Relaxed structures from a DFT study of the etch step (*O)2SiF2 + H2S(g) → (*O)SiF2(SH) + *OH (H2S breaking the Si-O back bond) on α-quartz SiO2(0001) with 9.7 geminal silanols per nm²

They can include metastable forms, forms that only their symmetry keeps from distorting, and reference structures, such as a clean host or a free molecule. Many lattices were held, and may come from another functional. Learned potentials proposed many of the starting structures, and made any amorphous part.

A slab (2 F, 28 H, 82 O, 1 S and 35 Si atoms), relaxed in r2SCAN+rVV10 with the first 56 atoms held:
148
Lattice="12.8783 0 0 -6.4392 11.153 0 0 0 25" pbc="T T F"
O 4.898 0.035 6
H 0.004 0.703 6.009
O 0.299 1.628 6
H 8.283 2.296 6.009
O 8.578 3.221 6
H 3.683 3.89 6.009
O 3.978 4.815 6
H -0.916 5.483 6.009
O -0.621 6.408 6
H 7.363 7.076 6.009
O 7.658 8.001 6
H 2.764 8.669 6.009
O 3.058 9.595 6
H -1.836 10.263 6.009
H 6.634 0.006 6.192
H 2.035 1.599 6.192
H 10.314 3.192 6.192
H 5.714 4.786 6.192
H 1.115 6.379 6.192
H -3.484 7.972 6.192
H 4.794 9.565 6.192
O 7.541 0.274 6.441
O 2.942 1.867 6.441
O -1.658 3.46 6.441
O 6.621 5.053 6.441
O 2.022 6.647 6.441
O -2.578 8.24 6.441
O 5.701 9.833 6.441
Si 4.106 0.968 7.098
Si -0.493 2.562 7.098
Si 7.786 4.155 7.098
Si 3.187 5.748 7.098
Si -1.413 7.341 7.098
Si 6.866 8.935 7.098
Si 2.267 10.528 7.098
O 9.677 0.513 7.697
O 5.077 2.107 7.697
O 0.478 3.7 7.697
O 8.757 5.293 7.697
O 4.157 6.887 7.697
O -0.442 8.48 7.697
O -5.042 10.073 7.697
O -0.869 1.538 8.291
O 7.41 3.131 8.291
O 2.81 4.724 8.291
O -1.789 6.317 8.291
O 6.49 7.911 8.291
O 1.891 9.504 8.291
O -2.709 11.097 8.291
Si 10.744 0.739 8.89
Si 6.144 2.333 8.89
Si 1.545 3.926 8.89
Si -3.054 5.519 8.89
Si 5.225 7.113 8.89
Si 0.625 8.706 8.89
Si -3.974 10.299 8.89
O 6.599 0.907 9.495
O 2.045 2.526 9.522
O 10.301 4.104 9.493
O 5.708 5.695 9.476
O 1.088 7.285 9.49
O -3.49 8.886 9.485
O 4.812 10.469 9.451
O 10.06 1.568 10.092
O 5.479 3.167 10.101
O 0.861 4.765 10.094
O 9.142 6.379 10.095
O 4.507 7.933 10.074
O -0.068 9.531 10.092
O -4.651 11.142 10.088
Si 4.456 9.436 10.641
Si 1.761 1.472 10.714
Si 10.015 3.063 10.697
Si 5.443 4.665 10.692
Si 0.841 6.257 10.712
Si -3.735 7.874 10.723
Si -0.143 11.021 10.697
O 2.974 9.713 11.208
O 4.831 0.055 11.349
O 0.29 1.663 11.363
O 8.559 3.276 11.353
O 3.985 4.851 11.359
O -0.573 6.464 11.46
O 7.737 8.187 11.463
O -1.723 3.281 11.824
O 6.586 4.928 11.803
O 2.01 6.5 11.803
O -2.554 8.096 11.798
O 5.53 9.622 11.823
O 7.397 0.09 11.863
O 2.853 1.646 11.901
Si 2.32 10.581 12.403
Si 4.152 0.924 12.532
Si -0.431 2.591 12.481
Si 7.87 4.224 12.475
Si 3.29 5.795 12.473
Si 6.872 9.055 12.515
Si -1.318 7.399 12.555
O 9.788 0.564 12.899
H 0.701 0.022 13.034
O 0.644 3.664 13.008
O 8.963 5.289 12.99
O 4.364 6.874 12.986
O -5.184 10.381 13.025
O 5.226 2 13.067
O -0.292 8.509 13.135
O -0.844 1.639 13.73
O 2.034 9.632 13.677
O 3.759 0.002 13.803
O 7.39 3.368 13.752
O 2.826 4.94 13.764
O -1.817 6.567 13.84
O 6.484 8.174 13.805
Si 10.71 0.819 14.211
Si 6.193 2.434 14.297
Si 1.58 4.05 14.275
Si -2.979 5.534 14.306
Si 5.274 7.22 14.288
Si 0.802 8.794 14.298
F -3.658 8.789 14.398
O -2.068 4.265 14.78
O 1.502 7.487 14.941
Si -3.463 10.274 14.89
O 4.91 10.648 14.863
O 7.022 1.245 15.015
O 2.347 2.804 14.981
O 6.038 5.964 14.957
H 10.38 3.453 15.12
H 1.054 6.637 15.145
H 4.487 9.789 15.08
H 6.727 0.329 15.211
H -0.309 4.741 15.219
H 5.629 5.103 15.179
H 8.899 1.614 15.262
O 9.868 1.75 15.251
H 4.319 3.153 15.292
O 5.276 3.327 15.318
O 0.652 4.93 15.29
H 3.374 7.806 15.309
O 4.319 8.056 15.321
H -6.06 10.789 15.346
H 1.877 2.054 15.392
H 8.037 6.17 15.367
O 0.17 9.788 15.425
O 8.985 6.043 15.527
H -0.716 9.632 15.785
F -2.361 10.095 16.056
S -4.981 11.087 16.105

A slab (2 F, 28 H, 82 O, 1 S and 35 Si atoms), relaxed in r2SCAN+rVV10 with the first 56 atoms held:
148
Lattice="12.8783 0 0 -6.4392 11.153 0 0 0 25" pbc="T T F"
O 4.898 0.035 6
H 0.004 0.703 6.009
O 0.299 1.628 6
H 8.283 2.296 6.009
O 8.578 3.222 6
H 3.683 3.89 6.009
O 3.978 4.815 6
H -0.916 5.483 6.009
O -0.621 6.408 6
H 7.363 7.076 6.009
O 7.658 8.001 6
H 2.764 8.669 6.009
O 3.058 9.595 6
H -1.836 10.263 6.009
H 6.634 0.006 6.192
H 2.035 1.599 6.192
H 10.314 3.192 6.192
H 5.714 4.786 6.192
H 1.115 6.379 6.192
H -3.484 7.972 6.192
H 4.794 9.565 6.192
O 7.541 0.274 6.441
O 2.942 1.867 6.441
O -1.658 3.46 6.441
O 6.621 5.054 6.441
O 2.022 6.647 6.441
O -2.578 8.24 6.441
O 5.701 9.833 6.441
Si 4.106 0.968 7.098
Si -0.493 2.562 7.098
Si 7.786 4.155 7.098
Si 3.186 5.748 7.098
Si -1.413 7.342 7.098
Si 6.866 8.935 7.098
Si 2.267 10.528 7.098
O 9.677 0.514 7.697
O 5.077 2.107 7.697
O 0.478 3.7 7.697
O 8.757 5.293 7.697
O 4.157 6.887 7.697
O -0.442 8.48 7.697
O -5.042 10.073 7.697
O -0.869 1.538 8.291
O 7.41 3.131 8.291
O 2.81 4.724 8.291
O -1.789 6.317 8.291
O 6.49 7.911 8.291
O 1.891 9.504 8.291
O -2.709 11.097 8.291
Si 10.744 0.739 8.89
Si 6.144 2.333 8.89
Si 1.545 3.926 8.89
Si -3.054 5.519 8.89
Si 5.224 7.113 8.89
Si 0.625 8.706 8.89
Si -3.974 10.299 8.89
O 6.605 0.909 9.491
O 2.046 2.523 9.513
O 10.303 4.104 9.495
O 5.712 5.698 9.481
O 1.089 7.287 9.493
O -3.487 8.888 9.489
O 4.798 10.469 9.466
O 10.055 1.569 10.089
O 5.475 3.168 10.098
O 0.857 4.765 10.093
O 9.147 6.378 10.096
O 4.498 7.932 10.071
O -0.069 9.536 10.092
O -4.654 11.142 10.084
Si 1.754 1.472 10.705
Si 10.01 3.062 10.697
Si 5.438 4.665 10.693
Si 0.829 6.257 10.711
Si -3.747 7.873 10.722
Si 4.445 9.43 10.652
Si -0.135 11.028 10.697
O 2.964 9.693 11.235
O 0.28 1.674 11.339
O 8.551 3.278 11.347
O 4.842 0.079 11.354
O 3.976 4.858 11.351
O -0.598 6.469 11.435
O 7.706 8.159 11.433
O -1.737 3.273 11.835
O 6.574 4.919 11.815
O 1.989 6.492 11.814
O -2.587 8.101 11.824
O 5.516 9.608 11.837
O 7.407 0.103 11.859
O 2.847 1.666 11.888
Si 2.318 10.584 12.419
Si 4.164 0.978 12.513
Si -0.433 2.585 12.472
Si 7.871 4.224 12.473
Si 3.282 5.793 12.47
Si -1.327 7.404 12.543
Si 6.872 9.042 12.501
O 9.807 0.549 12.912
O 5.23 2.08 13.022
O 0.637 3.67 12.991
O 8.964 5.293 12.978
O 4.356 6.87 12.987
O -5.128 10.319 12.992
O -0.27 8.498 13.096
H -5.661 11.109 13.155
O -0.824 1.637 13.73
O 1.998 9.664 13.709
O 3.785 0.083 13.804
O 7.413 3.371 13.765
O 2.826 4.929 13.762
O -1.809 6.573 13.836
O 6.501 8.152 13.798
Si 10.741 0.805 14.218
Si 6.192 2.449 14.278
Si 1.567 4.052 14.26
Si -2.991 5.561 14.299
Si 5.281 7.211 14.281
Si 0.79 8.771 14.291
O -2.098 4.292 14.806
O 1.499 7.469 14.934
O 4.946 10.642 14.874
O 6.994 1.215 14.955
O 2.311 2.802 14.984
O 6.039 5.95 14.95
H 10.357 3.465 15.119
H 1.059 6.607 15.113
H 4.511 9.791 15.089
H -0.325 4.756 15.202
H 5.626 5.094 15.178
F -2.823 9.087 15.183
Si -3.066 10.647 15.224
H 6.607 0.379 15.272
H 8.925 1.597 15.253
O 9.89 1.742 15.252
H 4.329 3.147 15.313
O 5.285 3.325 15.323
O 0.638 4.94 15.27
H 8.004 6.177 15.335
H 3.386 7.802 15.304
O 4.331 8.045 15.322
H -5.714 10.494 15.313
H 1.809 2.074 15.394
O 0.098 9.711 15.44
O 8.964 6.14 15.482
H -0.538 9.31 16.04
S -4.886 11.11 16.176
F 4.401 0.091 16.284
